Relaxed point defects in LiSiF5 (P-1)

Each is one defect in a periodic cell, named by the atoms that it adds and removes. Nearby atoms may have rearranged, and its site needn't be the most stable one. Unless it was free, the lattice is the bulk crystal's, which may come from another functional.

One Si vacancy (F80Li16Si15), relaxed in r2SCAN+rVV10:
111
Lattice="7.8047 1.5672 -6.139 -4.7179 -7.8278 -6.1295 -15.3374 7.7812 6.0126" pbc="T T T"
F 0.66 -5.653 -9.54
Si 2.93 -2.426 -9.226
F -1.462 -3.858 -8.932
F -0.718 -1.679 -8.608
F -5.763 -1.559 -8.593
F 4.236 -1.711 -8.515
F -2.304 -6.285 -8.25
F 2.098 -2.43 -7.634
F -2.877 -2.295 -7.61
Li 0.202 -0.379 -7.595
Li 5.221 -0.341 -7.535
Li -1.065 -5.166 -7.448
Li -4.892 -0.518 -7.284
F 0.571 -4.247 -7.102
F -4.381 -4.132 -7.066
F 1.536 0.639 -6.668
F -3.473 0.541 -6.635
F 6.559 0.648 -6.645
F -8.597 0.573 -6.518
F -7.223 -4.249 -6.298
F -6.301 0.175 -6.263
F -1.189 0.181 -6.325
F 3.805 0.265 -6.265
F -2.207 -4.223 -6.198
Si -12.196 1.494 -6.228
Si -2.208 1.501 -6.195
F -5.654 -6.471 -6.093
Si -3.456 -3.133 -6.149
F 0.266 -2.12 -6.119
F -4.731 -2.047 -6.058
F -7.574 -2.164 -5.291
F -2.553 -2.119 -5.222
Li -7.063 -5.778 -5.072
Li -10.89 -1.129 -4.909
Li -0.895 -1.247 -4.81
Li -9.698 3.39 -4.784
F -9.078 -4.001 -4.746
F -4.055 -3.983 -4.67
Li -6.043 -1.204 -4.689
F -12.371 1.131 -4.669
F -2.503 1.076 -4.496
F 2.487 1.197 -4.494
F -7.521 1.156 -4.413
F 0.374 0.01 -4.185
F -9.651 -0.011 -4.107
F -4.675 -0.022 -4.095
F -14.843 0.882 -4.134
F -6.192 -4.737 -3.763
F -5.557 -2.516 -3.363
F -10.493 -2.437 -3.424
F -0.465 -2.413 -3.37
F -4.417 2.183 -3.41
F 0.526 2.188 -3.365
F -9.491 2.16 -3.299
Si -9.88 -3.931 -3.109
Si -8.593 0.765 -3.124
Si -3.618 0.766 -3.113
Si 1.356 0.767 -3.103
F -7.763 -0.656 -2.862
F -11.749 3.855 -2.912
F -6.771 3.945 -2.857
F -1.679 4.048 -2.864
F -2.819 -0.651 -2.817
F -12.615 -0.643 -2.816
F -6.005 6.125 -2.595
F -12.449 0.603 -2.21
F -2.562 1.554 -2.132
F -7.611 1.522 -2.042
F 0.284 0.376 -1.814
F -9.724 0.335 -1.733
F -14.921 0.354 -1.675
F -4.733 0.456 -1.731
F -3.181 5.515 -1.557
Li -1.194 2.736 -1.538
F -8.132 5.566 -1.519
Li -11.138 2.816 -1.447
Li -6.342 2.779 -1.416
F -4.684 3.651 -1.004
F -9.679 3.785 -0.953
F -6.482 7.994 -0.404
F -12.594 3.416 -0.24
Si -13.848 4.532 -0.167
Si -15.096 -0.008 -0.115
F -7.503 3.652 -0.108
Si -3.781 4.665 -0.077
Si -5.029 0.031 -0.032
F -11.041 1.267 0.039
Si -8.726 4.781 -0.047
F -5.03 5.755 -0.029
F -9.98 5.897 0.026
F -6.048 1.351 0.098
F -18.695 0.913 0.174
F -16.092 1.319 0.189
F -13.796 0.884 0.418
F -8.772 0.894 0.442
F -3.764 0.991 0.409
F -12.895 5.528 0.739
F -7.808 5.779 0.876
Li -11.436 6.497 1.233
Li -12.458 1.874 1.308
F -14.442 3.748 1.305
Li -7.439 1.911 1.368
F -9.335 3.963 1.407
F -11.472 3.244 2.288
F -16.569 3.189 2.381
F -6.519 3.211 2.382
F -10.825 5.458 2.698
Si -15.189 3.873 2.962
Si -10.167 3.958 2.999
F -13.083 7.153 3.085
Li -12.876 5.923 4.57
